Relaxed surfaces of SiAg2Zn3O6 (P31m)

Miller indices refer to the conventional cell with roughly a = 5.7 Å, c = 5.4 Å. A slab's termination, or an adsorbate's site, needn't be the most stable one. Unless it was free, the lattice is the bulk crystal's, which may come from another functional.

A (2-1-12) slab (12 Ag, 36 O, 6 Si and 18 Zn atoms), relaxed in r2SCAN with the first 28 atoms held:
72
Lattice="7.7939 0 0 0 10.079 0 0 0 26.8607" pbc="T T F"
O 2.364 0 11.648
Zn 0.985 1.685 11.563
Zn 0.991 5.04 11.557
Zn 0.985 8.394 11.563
O 5.491 3.733 11.918
O 5.491 6.346 11.918
O 5.009 0 12.348
Ag 3.373 3.36 12.781
Ag 3.373 6.719 12.781
Si 3.489 0 12.912
O 7.471 1.68 13.007
O 7.471 8.399 13.007
Zn 6.613 0 13.493
Zn 6.606 3.355 13.498
Zn 6.606 6.724 13.498
O 0.191 5.04 13.584
O 3.319 1.307 13.854
O 3.319 8.772 13.854
O 2.836 5.04 14.284
Ag 1.2 1.68 14.716
Ag 1.2 8.399 14.716
Si 1.317 5.04 14.847
O 5.299 3.36 14.942
O 5.299 6.719 14.942
Zn 4.434 1.685 15.434
Zn 4.44 5.04 15.428
Zn 4.434 8.394 15.434
O 5.813 0 15.519
O 6.503 3.291 7.5
O 6.503 6.788 7.5
Zn 6.263 5.04 7.69
O 6.52 0 8.031
Zn 5.688 1.761 8.123
Zn 5.688 8.318 8.123
O 1.477 0 8.264
Ag 0.527 3.392 8.871
Ag 0.527 6.687 8.871
Si 0.076 0 9.018
O 4.013 1.706 9.065
O 4.013 8.373 9.065
Zn 3.077 0 9.231
O 4.468 5.04 9.83
Zn 3.462 3.301 9.909
Zn 3.462 6.778 9.909
O 7.709 1.334 9.959
O 7.709 8.745 9.959
O 7.184 5.04 10.361
Ag 5.612 1.639 10.905
O 1.83 3.382 10.908
O 1.83 6.697 10.908
Ag 5.612 8.44 10.905
Si 5.696 5.04 10.987
O 1.025 3.732 15.81
O 1.025 6.347 15.81
O 0.516 0 16.285
O 3.129 1.645 16.835
O 3.129 8.434 16.835
Si 6.79 0 16.904
Zn 2.284 0 16.956
Ag 6.752 3.626 17.05
O 3.364 5.04 16.98
Ag 6.752 6.453 17.05
Zn 2.32 3.315 17.276
Zn 2.32 6.764 17.276
O 6.55 1.364 17.721
O 6.55 8.715 17.721
O 5.582 5.04 18.508
Si 3.972 5.04 18.567
Ag 4.854 2.203 18.655
Ag 4.854 7.876 18.655
O 3.255 3.647 19.062
O 3.255 6.432 19.062
